Relaxed point defects in TiGeO4 (Cmmm)

Each is one defect in a periodic cell, named by the atoms that it adds and removes. Nearby atoms may have rearranged, and its site needn't be the most stable one. Unless it was free, the lattice is the bulk crystal's, which may come from another functional.

Al in place of one Ti atom (AlGe13O52Ti12, charge +1), loosely relaxed in r2SCAN:
78
Lattice="-6.3837 6.4195 2.8941 3.1919 3.2098 8.6823 3.1919 9.6293 0" pbc="T T T"
O 0.381 1.552 0.453
O -1.872 3.152 1.437
O -1.285 6.359 1.443
O 1.277 6.394 1.419
O 1.867 9.533 1.409
Ge 0.036 3.176 1.54
Ge -0.008 9.613 1.452
O 3.237 7.678 2.823
O 0.008 4.441 2.914
O -3.246 5.214 2.928
Ti 0.035 6.425 2.873
O -3.143 7.654 2.876
O -0.035 8.389 2.901
Ti -3.2 9.642 2.912
Ti 3.024 9.651 2.909
O 0.006 10.847 2.897
O -3.19 11.602 2.862
Ti 0.019 12.819 2.896
O -3.181 14.045 2.876
O -0.038 1.989 2.987
O -5.314 6.854 4.135
O 1.312 6.443 4.321
Ge -3.056 6.47 4.317
O -1.923 9.635 4.341
O 1.876 9.633 4.341
Ge -3.19 12.829 4.299
O -1.273 12.799 4.318
Ge 0.006 3.242 4.376
O 1.916 3.222 4.351
O -1.22 6.401 4.352
Ge -0.041 9.627 4.351
O -4.448 9.666 4.378
O 1.276 12.877 4.352
O 3.205 7.714 5.685
O -0.102 14.869 5.72
O 0.012 4.451 5.804
Ti 0.046 6.423 5.796
O -3.186 7.658 5.764
O 0 8.398 5.796
Ti -3.194 9.653 5.834
Ti 3.257 9.707 5.787
O -0.001 10.854 5.796
O -3.18 11.632 5.765
O 3.183 11.631 5.809
Ti -0.016 12.832 5.776
Ge 3.226 6.567 7.073
O -1.26 6.404 7.216
Ge 0.001 9.622 7.243
O 1.919 9.581 7.225
O 4.463 9.597 7.238
O -1.272 12.85 7.226
Ge -3.167 12.864 7.173
O 1.275 12.859 7.219
O -1.949 16.08 7.186
Ge -0.023 16.059 7.209
O 1.352 6.364 7.255
O -1.911 9.638 7.254
Ge 3.204 12.859 7.252
O 5.086 12.853 7.257
Al 6.221 12.619 8.625
Ti 0.002 6.409 8.685
O 3.208 7.458 8.681
O -0.007 8.386 8.688
Ti 3.136 9.647 8.688
Ti -3.171 9.653 8.736
O 0.003 10.842 8.69
O -3.175 11.649 8.663
O 3.146 11.581 8.674
Ti 0.026 12.83 8.674
O 3.177 14.054 8.698
O -0.01 14.824 8.654
O -0.017 17.268 8.666
Ge -0.078 9.615 10.135
O -1.302 12.805 10.124
O 1.266 12.849 10.126
Ge 0.014 16.042 10.105
O 1.935 16.046 10.122
O -1.972 9.592 10.161

Al in place of one Ti atom (AlGe32O128Ti31, charge -1), loosely relaxed in r2SCAN:
192
Lattice="0 12.839 0 0 6.4195 -11.5764 -12.7674 6.4195 0" pbc="T T T"
O -1.255 6.42 -10.162
O -11.512 12.839 -10.162
Ge -6.384 9.629 -10.13
O -4.473 9.63 -10.129
O -1.918 9.628 -10.13
Ge 0.001 9.597 -10.145
Ge -9.627 12.84 -10.134
O -7.68 12.839 -10.127
O -5.112 12.839 -10.132
Ge -3.195 12.839 -10.131
O -1.28 12.839 -10.132
O -10.848 16.049 -10.13
Ge -6.384 16.049 -10.13
O -4.474 16.047 -10.129
O -1.919 16.049 -10.13
O -8.293 16.051 -10.129
Ge -0.001 16.081 -10.144
O -11.487 19.258 -10.132
Ge -9.572 19.259 -10.131
O -7.655 19.259 -10.132
O -5.087 19.258 -10.127
Ge -3.141 19.258 -10.135
O -10.849 22.469 -10.13
O -8.293 22.467 -10.129
Ti 0 6.419 -8.747
O -3.182 7.645 -8.686
O -6.381 8.404 -8.682
O 0.001 8.404 -8.679
Ti -9.578 9.632 -8.685
Ti -3.189 9.627 -8.685
O 0 10.849 -8.694
O -6.386 10.855 -8.682
O -9.585 11.613 -8.685
O -3.193 11.613 -8.683
Ti -6.394 12.839 -8.689
Ti 0 12.839 -8.678
O -9.585 14.065 -8.685
O -3.194 14.064 -8.684
O -6.385 14.823 -8.682
O 0.001 14.828 -8.693
Ti -9.577 16.047 -8.684
Ti -3.19 16.05 -8.685
O -6.382 17.274 -8.682
O -0.001 17.274 -8.679
O -9.573 18.033 -8.683
O -3.181 18.032 -8.685
Ti -6.373 19.259 -8.688
O -9.573 20.484 -8.683
Ge -3.181 6.419 -7.238
O -1.278 6.42 -7.243
O -10.852 9.626 -7.234
O -8.295 9.631 -7.236
Ge -6.383 9.629 -7.235
O -4.472 9.628 -7.236
O -1.915 9.632 -7.235
Ge 0 9.633 -7.241
O -11.489 12.839 -7.243
Ge -9.586 12.839 -7.237
O -7.668 12.839 -7.234
O -5.106 12.839 -7.237
Ge -3.188 12.839 -7.236
O -1.276 12.839 -7.233
O -8.295 16.047 -7.236
Ge -6.383 16.049 -7.235
O -4.472 16.05 -7.236
O -1.915 16.045 -7.235
Ge 0.001 16.045 -7.241
O -10.852 16.052 -7.235
O -11.491 19.258 -7.233
Ge -9.578 19.259 -7.236
O -7.661 19.259 -7.237
O -5.099 19.258 -7.234
O 0 4.431 -5.79
O -3.192 5.194 -5.788
Ti -6.384 6.419 -5.788
Ti 0 6.419 -5.821
O -3.193 7.645 -5.789
O -6.383 8.404 -5.788
O 0.001 8.408 -5.789
Ti -9.575 9.63 -5.788
Ti -3.191 9.629 -5.788
O -6.384 10.854 -5.788
O 0 10.851 -5.787
O -9.574 11.614 -5.788
O -3.192 11.613 -5.788
Ti -6.383 12.839 -5.788
Ti 0 12.84 -5.756
O -9.575 14.065 -5.789
O -3.193 14.064 -5.788
O -6.383 14.823 -5.788
O 0.001 14.827 -5.787
Ti -9.575 16.049 -5.788
Ti -3.191 16.048 -5.788
O -6.384 17.274 -5.788
O -9.574 18.033 -5.788
O -9.575 20.484 -5.788
Ge 0 3.213 -4.335
O -7.668 6.42 -4.342
O -5.106 6.419 -4.34
Ge -3.188 6.419 -4.34
O -1.276 6.42 -4.344
O -10.852 9.633 -4.342
O -8.295 9.628 -4.341
Ge -6.384 9.629 -4.341
O -4.472 9.631 -4.341
O -1.915 9.626 -4.342
Ge 0 9.625 -4.335
O -11.491 12.839 -4.344
Ge -9.579 12.839 -4.34
O -7.661 12.839 -4.339
O -5.099 12.839 -4.342
Ge -3.181 12.839 -4.339
O -1.278 12.839 -4.333
O -10.852 16.046 -4.342
Ge -6.384 16.049 -4.341
O -4.472 16.047 -4.34
O -8.295 16.05 -4.341
O -1.915 16.052 -4.342
O -11.489 19.259 -4.333
Ge -9.586 19.259 -4.339
O 0.001 1.984 -2.898
Ti -3.189 3.207 -2.891
O 0 4.43 -2.883
O -3.194 5.194 -2.893
Ti -6.393 6.419 -2.888
Ti 0 6.42 -2.899
O -9.585 7.645 -2.892
O -3.194 7.644 -2.893
O -6.385 8.404 -2.894
O 0.001 8.409 -2.883
Ti -9.577 9.627 -2.892
Ti -3.19 9.631 -2.892
O -6.382 10.854 -2.894
O 0 10.855 -2.898
O -9.573 11.614 -2.893
O -3.181 11.613 -2.891
Ti -6.373 12.839 -2.888
O -9.573 14.065 -2.894
O -3.182 14.065 -2.891
O -6.381 14.823 -2.894
Ti -9.578 16.051 -2.892
O -6.386 17.274 -2.894
O -9.585 18.033 -2.891
Ti 0.001 12.839 -2.829
O -4.474 3.211 -1.448
O -1.918 3.209 -1.447
Ge 0.001 3.178 -1.432
Ge -9.626 6.42 -1.442
O -7.68 6.419 -1.449
O -5.112 6.419 -1.445
Ge -3.194 6.419 -1.446
O -1.28 6.42 -1.444
O -10.848 9.629 -1.446
O -8.293 9.631 -1.448
Ge -6.383 9.629 -1.447
O -4.473 9.627 -1.448
O -1.919 9.63 -1.447
Ge -0.001 9.662 -1.432
O -11.487 12.839 -1.445
Ge -9.572 12.839 -1.446
O -7.655 12.839 -1.445
O -5.087 12.839 -1.449
Ge -3.14 12.838 -1.442
O -1.255 12.839 -1.415
O -8.293 16.048 -1.448
Ge -6.383 16.049 -1.447
O -10.849 16.05 -1.446
O -11.512 19.258 -1.415
Al 0 0 0
O 0.001 1.951 0
Ti -3.191 3.205 0
O -6.389 4.435 0
O 0 4.424 0
O -9.575 5.19 0.001
O -3.195 5.193 0
Ti -6.407 6.419 0
Ti 0 6.42 0
O -9.575 7.65 0
O -3.196 7.645 0
O -6.388 8.404 0
O 0.001 8.415 0
Ti -9.575 9.626 0
Ti -3.192 9.632 0
O -6.379 10.855 0
O -0.001 10.887 0
O -9.571 11.613 0
O -3.192 11.609 0
Ti -6.36 12.839 0
O -9.572 14.065 0
O -3.191 14.068 -0.001
O -6.378 14.823 0
Ti -9.576 16.053 0
